Relaxed structures from a DFT study of N on C's site at the Si core of the basal 90° Shockley partial in SiC (P63mc)

They can include metastable forms and reference structures, such as a clean host or a free molecule. Learned potentials proposed many of the starting structures, and made any amorphous part.

The defect in the dipole's cell (C447NSi448, charge -1), relaxed in r2SCAN:
896
Lattice="19.5527 -20.1928 -1.5565 17.7566 20.1928 1.5522 0 0 12.3107" pbc="T T T"
Si 8.973 -2.386 -0.184
C 8.89 -5.505 -0.063
C 17.566 -17.962 -0.017
Si 19.364 -17.338 -0.008
C 19.453 -15.447 -0.01
Si 15.945 -14.793 -0.007
Si 21.241 -14.827 -0.011
C 15.975 -12.903 -0.009
C 21.287 -12.921 -0.011
Si 14.212 -12.276 -0.008
Si 19.515 -12.289 -0.01
Si 24.854 -12.31 -0.018
C 14.206 -10.401 -0.011
C 19.522 -10.395 -0.01
C 24.867 -10.397 -0.014
Si 12.432 -9.792 -0.012
Si 17.744 -9.767 -0.01
Si 23.085 -9.755 -0.012
Si 28.433 -9.762 -0.015
C 12.412 -7.918 -0.018
C 17.721 -7.873 -0.01
C 23.077 -7.844 -0.01
C 28.443 -7.832 -0.009
Si 8.884 -7.354 -0.035
Si 14.172 -7.284 -0.011
Si 19.491 -7.241 -0.009
Si 24.859 -7.198 -0.009
Si 30.235 -7.206 -0.017
C 14.131 -5.406 -0.008
C 19.437 -5.35 -0.008
C 24.831 -5.285 -0.004
C 30.262 -5.29 -0.021
Si 10.645 -4.888 -0.019
Si 5.408 -4.812 -0.021
Si 15.875 -4.749 -0.006
Si 21.202 -4.706 -0.009
Si 32.079 -4.686 -0.011
Si 26.62 -4.618 0.028
C 10.653 -3.057 -0.009
C 5.489 -2.926 -0.018
C 15.774 -2.857 0.001
C 21.087 -2.811 -0.012
C 32.158 -2.777 -0.017
Si 13.989 -2.254 0.003
Si 3.788 -2.236 0.011
Si 19.267 -2.198 -0.006
Si 24.644 -2.116 0.011
Si 30.37 -2.101 -0.034
C 13.784 -0.367 0.027
C 19.056 -0.312 -0.003
C 36.01 -0.305 -0.005
C 26.565 -2.685 0.086
C 4.052 -0.345 0.072
Si 5.928 0.245 0.124
Si 11.99 0.228 0.071
Si 27.17 0.529 0.365
Si 9.403 0.205 1.202
C 8.071 -3.029 1.363
Si 25.083 0.531 1.4
C 8.966 2.095 1.414
C 20.226 -17.979 1.532
Si 22.032 -17.362 1.534
C 22.118 -15.465 1.531
C 16.807 -15.43 1.528
Si 23.918 -14.851 1.524
Si 18.584 -14.811 1.527
C 13.331 -12.883 1.53
C 18.628 -12.911 1.529
C 23.956 -12.938 1.523
Si 16.862 -12.283 1.529
Si 22.18 -12.296 1.527
C 11.551 -10.413 1.526
C 16.862 -10.397 1.528
C 22.192 -10.393 1.527
C 27.54 -10.409 1.523
Si 9.775 -9.81 1.524
Si 15.087 -9.777 1.529
Si 20.41 -9.762 1.529
Si 25.761 -9.754 1.525
C 9.766 -7.945 1.512
C 15.064 -7.893 1.526
C 20.392 -7.861 1.53
C 25.763 -7.831 1.529
Si 11.531 -7.327 1.526
Si 16.826 -7.257 1.53
Si 22.169 -7.225 1.529
Si 27.55 -7.188 1.534
C 6.257 -5.457 1.516
C 11.509 -5.465 1.53
C 16.773 -5.371 1.532
C 22.12 -5.33 1.531
C 27.558 -5.267 1.545
Si 8.029 -4.877 1.458
Si 13.242 -4.788 1.53
Si 18.528 -4.726 1.532
Si 23.894 -4.676 1.533
Si 29.385 -4.654 1.531
C 2.887 -2.87 1.542
C 13.168 -2.897 1.542
C 18.413 -2.833 1.534
C 23.777 -2.781 1.535
C 29.453 -2.754 1.529
Si 6.371 -2.357 1.527
Si 11.396 -2.311 1.526
Si 16.611 -2.217 1.541
Si 21.941 -2.175 1.532
Si 33.117 -2.172 1.528
C 21.694 -0.292 1.529
C 33.363 -0.284 1.501
Si 19.895 0.328 1.54
Si 35.159 0.339 1.522
Si 29.929 0.401 1.53
C 14.382 2.177 1.55
C 19.725 2.221 1.541
C 30.085 2.289 1.546
C 24.918 2.385 1.543
Si 5.176 2.795 1.544
Si 10.751 2.757 1.516
Si 16.154 2.821 1.545
Si 21.47 2.865 1.538
Si 31.856 2.893 1.544
C 5.248 4.698 1.537
C 10.688 4.66 1.531
C 16.069 4.712 1.542
C 21.398 4.75 1.544
C 31.924 4.78 1.545
Si 7.054 5.308 1.51
Si 12.469 5.315 1.539
Si 17.839 5.354 1.542
Si 23.15 5.403 1.55
Si 28.429 5.446 1.548
C 7.079 7.23 1.527
C 12.445 7.226 1.541
C 17.799 7.25 1.543
C 23.121 7.282 1.547
C 28.432 7.314 1.542
Si 10.655 7.853 1.538
Si 16.014 7.869 1.543
Si 21.344 7.887 1.544
Si 26.656 7.911 1.548
C 10.659 9.772 1.542
C 16.008 9.764 1.544
C 21.33 9.764 1.542
C 26.647 9.773 1.539
Si 14.23 10.402 1.543
Si 19.559 10.396 1.543
Si 24.87 10.381 1.54
C 24.867 12.249 1.535
C 14.252 12.308 1.546
C 19.573 12.286 1.544
Si 16.041 12.93 1.546
Si 21.348 12.899 1.542
C 16.096 14.823 1.548
C 21.389 14.78 1.543
Si 17.891 15.45 1.549
Si 27.657 -2.091 1.604
C 11.154 -0.422 1.593
C 1.341 -0.315 1.551
C 16.392 -0.331 1.558
Si 3.149 0.305 1.57
Si 14.57 0.284 1.583
C 3.351 2.194 1.552
Si 26.673 2.988 1.598
C 26.669 4.842 1.569
C 18.003 17.345 1.555
Si 16.255 17.996 1.553
C 28.157 -0.239 1.733
C 6.744 -0.523 1.76
C 8.277 -0.528 2.473
Si 8.807 -2.357 2.906
Si 8.884 -7.342 3.046
C 8.879 -5.481 3.02
Si 10.618 -4.832 3.05
Si 24.686 -2.119 3.042
C 24.413 -0.236 2.999
C 30.82 -0.249 3.012
Si 22.557 0.36 3.048
Si 32.562 0.365 3.048
Si 7.938 2.72 2.974
C 7.954 4.642 3.027
C 17.57 -17.964 3.066
Si 19.359 -17.343 3.068
C 19.452 -15.447 3.069
Si 15.951 -14.788 3.068
Si 21.24 -14.822 3.068
C 15.981 -12.899 3.069
C 21.286 -12.919 3.066
Si 14.214 -12.28 3.071
Si 19.514 -12.288 3.068
Si 24.855 -12.312 3.059
C 14.209 -10.405 3.068
C 19.522 -10.394 3.068
C 24.868 -10.399 3.064
Si 12.434 -9.799 3.066
Si 17.744 -9.767 3.068
Si 23.085 -9.756 3.066
Si 28.433 -9.761 3.064
C 12.419 -7.929 3.06
C 17.721 -7.873 3.068
C 23.077 -7.844 3.068
C 28.443 -7.832 3.072
Si 14.174 -7.285 3.064
Si 19.49 -7.242 3.069
Si 24.86 -7.199 3.068
Si 30.235 -7.206 3.074
C 14.133 -5.407 3.065
C 19.436 -5.351 3.071
C 24.833 -5.289 3.069
C 30.263 -5.29 3.082
Si 5.409 -4.818 3.065
Si 15.875 -4.747 3.071
Si 21.201 -4.707 3.07
Si 32.087 -4.697 3.073
Si 26.623 -4.621 3.075
C 5.495 -2.941 3.073
C 10.575 -2.938 3.057
C 15.771 -2.854 3.078
C 21.081 -2.815 3.07
C 32.181 -2.803 3.077
C 26.573 -2.689 3.077
Si 3.783 -2.246 3.081
Si 13.98 -2.248 3.086
Si 19.265 -2.199 3.074
Si 30.411 -2.111 3.069
C 13.7 -0.366 3.14
C 3.971 -0.35 3.111
C 19.047 -0.315 3.072
C 35.996 -0.3 3.075
Si 5.762 0.243 3.146
Si 0.5 0.326 3.096
Si 17.248 0.311 3.085
C 6.066 2.132 3.068
C 11.662 2.119 3.087
C 17.071 2.204 3.081
C 22.358 2.247 3.077
C 32.706 2.257 3.074
C 27.525 2.372 3.144
Si 13.452 2.782 3.089
Si 18.826 2.843 3.078
Si 24.077 2.929 3.097
Si 34.483 2.875 3.081
Si 29.274 2.995 3.089
C 13.377 4.68 3.08
C 18.743 4.73 3.08
C 24.034 4.8 3.098
C 29.304 4.848 3.082
Si 9.757 5.278 3.065
Si 15.157 5.334 3.082
Si 20.503 5.373 3.081
Si 25.788 5.439 3.105
Si 31.076 5.435 3.086
C 9.759 7.207 3.076
C 15.123 7.238 3.082
C 20.465 7.262 3.082
C 25.774 7.307 3.091
Si 7.978 7.862 3.07
Si 13.334 7.86 3.082
Si 18.685 7.878 3.081
Si 23.998 7.901 3.085
Si 29.316 7.915 3.083
C 13.333 9.766 3.083
C 18.673 9.765 3.082
C 23.986 9.768 3.08
Si 11.553 10.419 3.081
Si 16.899 10.399 3.082
Si 22.213 10.389 3.081
C 11.57 12.342 3.084
C 16.92 12.297 3.084
C 22.218 12.269 3.08
Si 18.7 12.919 3.084
Si 23.991 12.867 3.074
Si 13.367 12.952 3.083
C 18.753 14.807 3.087
C 13.412 14.852 3.084
Si 20.538 15.429 3.085
Si 15.222 15.466 3.087
C 15.327 17.363 3.088
Si 18.909 17.983 3.095
Si 11.82 0.219 3.187
Si 27.881 0.561 3.442
Si 8.337 0.214 4.295
C 8.057 -3.007 4.497
Si 29.966 0.536 4.47
C 8.795 2.081 4.503
C 20.223 -17.976 4.609
Si 22.031 -17.357 4.615
C 22.118 -15.463 4.605
C 16.805 -15.434 4.608
Si 23.916 -14.851 4.597
Si 18.584 -14.809 4.61
C 13.328 -12.892 4.61
C 18.627 -12.911 4.607
C 23.956 -12.938 4.599
Si 16.862 -12.282 4.608
Si 22.18 -12.296 4.604
C 11.551 -10.414 4.605
C 16.861 -10.396 4.608
C 22.192 -10.393 4.606
C 27.54 -10.41 4.6
Si 9.776 -9.811 4.599
Si 15.087 -9.775 4.606
Si 20.41 -9.761 4.607
Si 25.761 -9.754 4.603
C 9.767 -7.947 4.585
C 15.063 -7.891 4.605
C 20.394 -7.859 4.607
C 25.762 -7.83 4.607
Si 11.53 -7.324 4.59
Si 16.825 -7.257 4.607
Si 22.171 -7.222 4.607
Si 27.546 -7.179 4.612
C 6.257 -5.463 4.598
C 11.508 -5.46 4.583
C 16.772 -5.371 4.609
C 22.127 -5.324 4.608
C 27.537 -5.247 4.624
Si 8.021 -4.868 4.556
Si 13.249 -4.799 4.604
Si 18.527 -4.726 4.61
Si 23.905 -4.668 4.606
Si 29.341 -4.609 4.608
C 2.89 -2.866 4.622
C 13.182 -2.919 4.613
C 18.412 -2.833 4.612
C 23.811 -2.765 4.598
C 29.338 -2.636 4.604
Si 11.415 -2.365 4.627
Si 6.375 -2.298 4.609
Si 16.612 -2.217 4.617
Si 21.952 -2.172 4.602
Si 33.126 -2.17 4.608
C 1.357 -0.317 4.642
C 16.406 -0.331 4.623
C 21.695 -0.293 4.578
C 33.356 -0.28 4.607
Si 14.596 0.286 4.641
Si 19.894 0.327 4.601
Si 35.157 0.342 4.619
Si 25.12 0.388 4.6
C 3.362 2.19 4.636
C 14.398 2.18 4.623
C 19.722 2.22 4.615
C 24.958 2.285 4.63
C 30.141 2.388 4.619
Si 10.681 2.684 4.599
Si 5.197 2.784 4.63
Si 16.162 2.824 4.62
Si 21.466 2.865 4.615
Si 31.894 2.939 4.619
C 10.655 4.619 4.611
C 5.255 4.688 4.617
C 16.073 4.714 4.619
C 21.396 4.751 4.619
C 26.667 4.831 4.648
C 31.941 4.809 4.62
Si 7.061 5.292 4.589
Si 12.451 5.295 4.616
Si 17.842 5.356 4.619
Si 23.145 5.413 4.625
Si 28.432 5.446 4.633
C 7.081 7.222 4.605
C 12.437 7.215 4.618
C 17.801 7.251 4.62
C 23.118 7.289 4.624
C 28.431 7.314 4.625
Si 10.652 7.854 4.615
Si 16.015 7.87 4.62
Si 21.342 7.889 4.621
Si 26.656 7.911 4.627
C 10.658 9.772 4.619
C 16.008 9.765 4.621
C 21.329 9.766 4.62
C 26.646 9.772 4.616
Si 14.23 10.405 4.621
Si 19.558 10.396 4.621
Si 24.871 10.383 4.617
C 14.252 12.312 4.622
C 19.572 12.286 4.622
C 24.868 12.253 4.612
Si 16.041 12.931 4.623
Si 21.347 12.898 4.62
C 16.095 14.824 4.625
C 21.388 14.778 4.621
Si 17.891 15.453 4.626
C 18.002 17.35 4.633
Si 16.251 17.999 4.629
Si 27.384 -2.066 4.671
C 6.591 -0.402 4.689
Si 3.175 0.3 4.667
Si 26.67 2.97 4.671
C 11.025 -0.535 4.836
C 26.895 -0.233 4.798
C 9.482 -0.555 5.513
Si 8.973 -2.386 5.971
C 17.565 -17.963 6.146
C 19.453 -15.447 6.147
Si 15.944 -14.793 6.146
Si 21.241 -14.827 6.145
C 15.975 -12.903 6.146
C 21.287 -12.921 6.144
Si 14.212 -12.276 6.145
Si 19.515 -12.289 6.146
Si 24.854 -12.31 6.137
C 14.206 -10.402 6.145
C 19.522 -10.395 6.145
C 24.867 -10.397 6.142
Si 12.432 -9.792 6.142
Si 17.744 -9.767 6.146
Si 23.085 -9.755 6.144
Si 28.433 -9.761 6.14
C 12.412 -7.918 6.137
C 17.721 -7.873 6.146
C 23.077 -7.844 6.146
C 28.443 -7.832 6.146
Si 8.884 -7.354 6.121
Si 14.172 -7.284 6.144
Si 19.491 -7.241 6.147
Si 24.859 -7.198 6.146
Si 30.235 -7.206 6.138
C 8.89 -5.505 6.093
C 14.131 -5.406 6.147
C 19.437 -5.35 6.148
C 30.261 -5.29 6.135
Si 10.645 -4.888 6.137
Si 5.408 -4.812 6.134
Si 15.875 -4.749 6.149
Si 21.203 -4.706 6.146
Si 32.081 -4.688 6.144
C 10.653 -3.057 6.147
C 5.489 -2.926 6.137
C 21.087 -2.81 6.143
C 32.162 -2.783 6.139
Si 19.267 -2.198 6.149
Si 30.373 -2.107 6.125
C 24.234 -0.261 6.102
C 30.638 -0.215 6.081
Si 22.491 0.351 6.128
Si 32.496 0.375 6.13
C 11.688 2.121 6.142
Si 7.948 2.722 6.09
C 7.957 4.645 6.127
Si 9.758 5.282 6.145
Si 7.978 7.862 6.147
Si 19.364 -17.338 6.151
C 24.831 -5.285 6.151
Si 26.62 -4.619 6.183
C 15.774 -2.857 6.156
C 26.566 -2.686 6.243
Si 13.989 -2.254 6.159
Si 3.788 -2.236 6.166
Si 24.645 -2.115 6.166
C 13.784 -0.367 6.183
C 4.052 -0.345 6.227
C 19.057 -0.312 6.152
C 36.008 -0.303 6.151
Si 11.99 0.228 6.227
Si 0.494 0.327 6.166
Si 17.242 0.311 6.165
C 6.097 2.141 6.184
C 17.069 2.203 6.162
C 22.347 2.246 6.151
C 32.695 2.255 6.156
C 27.517 2.353 6.226
Si 13.464 2.794 6.153
Si 18.826 2.84 6.157
Si 24.068 2.932 6.152
Si 34.476 2.867 6.154
Si 29.272 2.951 6.177
C 13.383 4.688 6.155
C 18.742 4.729 6.158
C 24.032 4.802 6.158
C 29.296 4.819 6.17
Si 15.16 5.338 6.156
Si 20.503 5.372 6.159
Si 25.788 5.441 6.18
Si 31.068 5.42 6.158
C 9.76 7.21 6.152
C 15.125 7.24 6.158
C 20.465 7.261 6.16
C 25.773 7.308 6.168
Si 13.334 7.859 6.156
Si 18.685 7.877 6.16
Si 23.997 7.901 6.163
Si 29.317 7.914 6.163
C 13.334 9.764 6.158
C 18.673 9.764 6.16
C 23.986 9.768 6.157
Si 11.555 10.414 6.158
Si 16.899 10.399 6.16
Si 22.213 10.389 6.158
C 11.575 12.332 6.162
C 16.919 12.297 6.162
C 22.218 12.269 6.158
Si 13.369 12.949 6.164
Si 18.7 12.919 6.161
Si 23.992 12.865 6.153
C 13.417 14.848 6.167
C 18.753 14.808 6.164
Si 20.539 15.431 6.163
Si 15.224 15.468 6.166
C 15.333 17.365 6.169
Si 18.911 17.982 6.175
Si 5.928 0.246 6.28
Si 27.171 0.535 6.525
Si 9.403 0.205 7.358
C 8.071 -3.029 7.518
Si 8.029 -4.877 7.613
Si 25.081 0.529 7.557
C 8.966 2.096 7.569
C 20.227 -17.98 7.689
Si 22.033 -17.362 7.69
C 22.118 -15.465 7.686
C 16.803 -15.432 7.683
Si 23.918 -14.851 7.68
Si 18.583 -14.811 7.683
C 13.33 -12.885 7.686
C 18.627 -12.912 7.685
C 23.956 -12.938 7.678
Si 16.86 -12.285 7.685
Si 22.18 -12.296 7.682
C 11.551 -10.412 7.683
C 16.861 -10.399 7.684
C 22.192 -10.393 7.683
C 27.54 -10.409 7.678
Si 9.775 -9.809 7.679
Si 15.087 -9.778 7.684
Si 20.41 -9.762 7.684
Si 25.761 -9.755 7.681
C 9.766 -7.944 7.667
C 15.064 -7.894 7.682
C 20.392 -7.861 7.685
C 25.763 -7.831 7.684
Si 11.531 -7.326 7.682
Si 16.826 -7.257 7.685
Si 22.169 -7.225 7.684
Si 27.55 -7.188 7.689
C 6.257 -5.457 7.671
C 11.509 -5.465 7.685
C 16.773 -5.371 7.687
C 22.12 -5.33 7.686
C 27.558 -5.268 7.701
Si 13.242 -4.788 7.685
Si 18.528 -4.726 7.687
Si 23.894 -4.675 7.688
Si 29.385 -4.655 7.687
C 2.887 -2.871 7.697
C 13.168 -2.897 7.697
C 18.413 -2.833 7.689
C 23.777 -2.781 7.69
C 29.452 -2.754 7.689
Si 6.371 -2.357 7.682
Si 11.396 -2.311 7.682
Si 16.611 -2.217 7.696
Si 21.94 -2.175 7.687
Si 33.117 -2.174 7.682
C 11.154 -0.422 7.748
C 1.341 -0.315 7.707
C 16.392 -0.331 7.713
C 21.693 -0.292 7.685
C 33.361 -0.285 7.658
Si 3.149 0.305 7.725
Si 14.57 0.284 7.738
Si 19.895 0.328 7.695
Si 35.158 0.338 7.679
Si 29.931 0.4 7.68
C 3.351 2.194 7.707
C 14.382 2.177 7.705
C 19.725 2.221 7.696
C 30.085 2.289 7.724
C 24.915 2.383 7.706
Si 5.176 2.795 7.699
Si 10.751 2.757 7.671
Si 16.154 2.821 7.7
Si 21.47 2.865 7.693
Si 31.856 2.893 7.69
C 5.247 4.698 7.692
C 10.688 4.66 7.686
C 16.069 4.712 7.697
C 21.398 4.75 7.699
C 26.668 4.846 7.729
C 31.924 4.78 7.7
Si 7.054 5.308 7.665
Si 12.469 5.315 7.694
Si 17.839 5.354 7.697
Si 23.15 5.403 7.704
Si 28.43 5.444 7.704
C 7.079 7.23 7.683
C 12.445 7.226 7.696
C 17.799 7.25 7.698
C 23.121 7.282 7.702
C 28.433 7.312 7.704
Si 10.654 7.853 7.693
Si 16.014 7.869 7.698
Si 21.344 7.887 7.699
Si 26.656 7.91 7.705
C 10.659 9.772 7.697
C 16.008 9.764 7.699
C 21.33 9.765 7.697
C 26.647 9.772 7.694
Si 14.23 10.402 7.699
Si 19.559 10.396 7.698
Si 24.87 10.381 7.695
C 24.867 12.248 7.69
C 14.252 12.308 7.701
C 19.573 12.286 7.699
Si 16.041 12.93 7.701
Si 21.348 12.899 7.697
C 16.096 14.823 7.704
C 21.389 14.78 7.698
Si 17.891 15.451 7.704
C 18.003 17.346 7.711
Si 16.254 17.997 7.708
Si 27.656 -2.09 7.762
Si 26.666 2.995 7.754
C 6.744 -0.523 7.915
C 28.159 -0.234 7.898
C 8.277 -0.528 8.628
Si 8.807 -2.357 9.061
Si 7.938 2.72 9.129
C 17.568 -17.966 9.221
Si 19.359 -17.344 9.223
C 19.45 -15.448 9.224
Si 15.949 -14.795 9.222
Si 21.24 -14.822 9.224
C 15.977 -12.905 9.225
C 21.285 -12.919 9.221
Si 14.213 -12.28 9.226
Si 19.514 -12.288 9.223
Si 24.856 -12.312 9.215
C 14.208 -10.406 9.223
C 19.522 -10.394 9.223
C 24.868 -10.399 9.22
Si 12.435 -9.797 9.221
Si 17.744 -9.767 9.223
Si 23.085 -9.756 9.222
Si 28.433 -9.761 9.219
C 12.419 -7.928 9.216
C 17.721 -7.874 9.224
C 23.077 -7.845 9.223
C 28.443 -7.832 9.228
Si 8.884 -7.341 9.201
Si 14.175 -7.284 9.219
Si 19.49 -7.242 9.224
Si 24.86 -7.199 9.224
Si 30.235 -7.207 9.23
C 8.879 -5.481 9.176
C 14.133 -5.407 9.22
C 19.436 -5.351 9.226
C 24.833 -5.289 9.224
C 30.263 -5.29 9.238
Si 5.409 -4.818 9.22
Si 10.618 -4.832 9.205
Si 15.875 -4.747 9.226
Si 21.201 -4.708 9.225
Si 32.086 -4.697 9.228
Si 26.622 -4.622 9.23
C 5.495 -2.941 9.229
C 10.575 -2.938 9.212
C 15.771 -2.853 9.233
C 21.081 -2.815 9.225
C 32.178 -2.8 9.233
C 26.571 -2.689 9.233
Si 3.783 -2.246 9.237
Si 13.98 -2.248 9.241
Si 19.265 -2.199 9.229
Si 24.684 -2.119 9.198
Si 30.408 -2.112 9.229
C 19.047 -0.315 9.227
C 35.997 -0.302 9.231
C 24.41 -0.236 9.155
C 30.818 -0.236 9.179
Si 17.247 0.311 9.241
Si 22.555 0.36 9.204
Si 32.565 0.36 9.203
C 6.066 2.132 9.224
C 11.662 2.119 9.242
C 17.071 2.204 9.237
C 22.354 2.247 9.234
C 32.683 2.253 9.238
Si 13.452 2.782 9.245
Si 18.826 2.843 9.233
Si 34.477 2.875 9.243
Si 29.265 2.992 9.223
C 7.954 4.642 9.182
C 13.377 4.68 9.236
C 18.742 4.73 9.235
Si 9.757 5.278 9.22
Si 15.157 5.334 9.237
Si 20.502 5.373 9.236
Si 31.077 5.437 9.236
C 9.759 7.207 9.231
C 15.123 7.238 9.237
C 20.465 7.262 9.237
C 25.773 7.309 9.247
Si 7.978 7.862 9.226
Si 13.334 7.86 9.237
Si 18.684 7.878 9.237
Si 23.996 7.902 9.241
Si 29.316 7.918 9.24
C 13.333 9.766 9.238
C 18.673 9.765 9.237
C 23.985 9.769 9.235
Si 11.553 10.418 9.236
Si 16.899 10.399 9.238
Si 22.213 10.39 9.236
C 11.57 12.341 9.24
C 16.919 12.297 9.239
C 22.218 12.269 9.235
Si 18.7 12.919 9.239
Si 23.991 12.868 9.229
Si 13.367 12.951 9.239
C 18.753 14.807 9.242
C 13.412 14.851 9.24
Si 20.538 15.429 9.24
Si 15.222 15.466 9.242
C 15.327 17.363 9.244
C 13.7 -0.366 9.295
C 3.971 -0.35 9.266
Si 5.762 0.242 9.301
Si 11.82 0.219 9.343
Si 0.5 0.325 9.252
C 27.531 2.383 9.313
Si 24.071 2.93 9.254
C 24.032 4.801 9.254
C 29.31 4.831 9.252
Si 25.784 5.442 9.261
Si 18.909 17.983 9.25
Si 27.875 0.57 9.596
Si 8.337 0.214 10.45
Si 29.95 0.523 10.621
C 9.767 -7.947 10.74
Si 11.53 -7.324 10.746
C 11.508 -5.46 10.738
Si 8.021 -4.868 10.712
C 8.057 -3.007 10.652
C 21.694 -0.293 10.734
C 8.795 2.081 10.659
Si 7.061 5.292 10.744
C 20.224 -17.976 10.763
Si 22.032 -17.357 10.77
C 22.118 -15.463 10.76
C 16.801 -15.435 10.763
Si 23.916 -14.851 10.752
Si 18.583 -14.809 10.765
C 13.327 -12.893 10.765
C 18.626 -12.912 10.762
C 23.956 -12.938 10.754
Si 16.86 -12.284 10.764
Si 22.18 -12.296 10.759
C 11.552 -10.413 10.76
C 16.861 -10.398 10.762
C 22.192 -10.393 10.761
C 27.54 -10.41 10.755
Si 9.776 -9.811 10.755
Si 15.087 -9.775 10.761
Si 20.41 -9.761 10.762
Si 25.761 -9.754 10.759
C 15.063 -7.891 10.76
C 20.394 -7.859 10.763
C 25.762 -7.83 10.763
Si 16.825 -7.257 10.762
Si 22.171 -7.222 10.763
Si 27.546 -7.18 10.767
C 6.257 -5.463 10.753
C 16.772 -5.371 10.765
C 22.126 -5.324 10.763
C 27.537 -5.247 10.779
Si 13.249 -4.799 10.759
Si 18.527 -4.726 10.765
Si 23.905 -4.668 10.761
Si 29.341 -4.612 10.764
C 2.89 -2.866 10.777
C 13.182 -2.919 10.769
C 18.412 -2.833 10.768
C 23.81 -2.766 10.753
C 29.337 -2.634 10.759
Si 11.415 -2.365 10.782
Si 6.375 -2.298 10.765
Si 16.612 -2.217 10.772
Si 21.951 -2.173 10.757
Si 33.127 -2.171 10.763
Si 27.382 -2.066 10.824
C 6.591 -0.402 10.844
C 1.359 -0.318 10.797
C 16.406 -0.331 10.779
C 33.358 -0.281 10.762
Si 3.175 0.3 10.822
Si 14.595 0.286 10.796
Si 19.893 0.327 10.756
Si 35.16 0.34 10.775
Si 25.117 0.389 10.754
C 3.363 2.19 10.791
C 14.398 2.18 10.778
C 19.721 2.22 10.771
C 24.956 2.286 10.786
N 30.143 2.393 10.77
Si 10.681 2.684 10.754
Si 5.198 2.784 10.785
Si 16.162 2.824 10.776
Si 21.464 2.865 10.771
Si 31.908 2.946 10.776
Si 26.662 2.978 10.827
C 10.655 4.619 10.766
C 5.255 4.688 10.772
C 16.073 4.714 10.774
C 21.395 4.751 10.775
C 26.665 4.835 10.804
C 31.924 4.798 10.775
Si 12.452 5.295 10.772
Si 17.842 5.356 10.774
Si 23.142 5.415 10.781
Si 28.428 5.449 10.788
C 7.082 7.222 10.761
C 12.437 7.215 10.773
C 17.801 7.251 10.775
C 23.117 7.289 10.779
C 28.431 7.313 10.78
Si 10.653 7.854 10.77
Si 16.015 7.87 10.775
Si 21.341 7.89 10.777
Si 26.654 7.913 10.783
C 10.658 9.772 10.774
C 16.008 9.765 10.776
C 21.329 9.766 10.775
C 26.646 9.773 10.772
Si 14.23 10.405 10.776
Si 19.558 10.396 10.776
Si 24.87 10.383 10.772
C 14.252 12.312 10.778
C 19.572 12.286 10.777
C 24.868 12.254 10.767
Si 16.041 12.931 10.778
Si 21.347 12.898 10.775
C 16.095 14.824 10.781
C 21.389 14.778 10.777
Si 17.891 15.452 10.782
C 18.002 17.349 10.788
Si 16.251 17.997 10.784
C 26.896 -0.231 10.947
C 11.025 -0.535 10.992
C 9.482 -0.555 11.669
C 30.635 -0.188 12.225
Si 7.949 2.722 12.246
C 24.235 -0.261 12.257
Si 0.495 0.326 12.321
Si 17.242 0.31 12.321
Si 22.491 0.35 12.283
Si 32.502 0.373 12.286
C 6.097 2.141 12.34
C 11.688 2.121 12.297
C 17.068 2.203 12.317
C 22.346 2.246 12.306
C 32.674 2.253 12.304
Si 13.464 2.794 12.309
Si 18.826 2.84 12.313
Si 24.065 2.934 12.307
Si 34.471 2.867 12.304
C 7.957 4.645 12.282
C 13.383 4.688 12.311
C 18.742 4.729 12.314
C 24.03 4.803 12.312
C 29.3 4.808 12.312
Si 9.758 5.282 12.301
Si 15.16 5.338 12.311
Si 20.502 5.372 12.315
Si 25.785 5.443 12.337
Si 31.069 5.422 12.318
C 9.76 7.21 12.308
C 15.125 7.24 12.313
C 20.465 7.261 12.316
C 25.772 7.309 12.323
Si 7.978 7.862 12.303
Si 13.334 7.859 12.311
Si 18.684 7.878 12.315
Si 23.996 7.902 12.318
Si 29.316 7.917 12.317
C 13.334 9.764 12.313
C 18.673 9.764 12.315
C 23.985 9.769 12.312
Si 11.555 10.414 12.314
Si 16.899 10.399 12.315
Si 22.213 10.39 12.314
C 11.575 12.332 12.318
C 16.919 12.297 12.317
C 22.218 12.269 12.313
Si 13.369 12.95 12.319
Si 18.7 12.919 12.317
Si 23.992 12.865 12.308
C 13.417 14.85 12.323
C 18.754 14.808 12.319
Si 20.539 15.43 12.319
Si 15.225 15.468 12.321
C 15.333 17.364 12.325
Si 18.912 17.982 12.331
C 27.534 2.346 12.361
Si 29.268 2.959 12.356
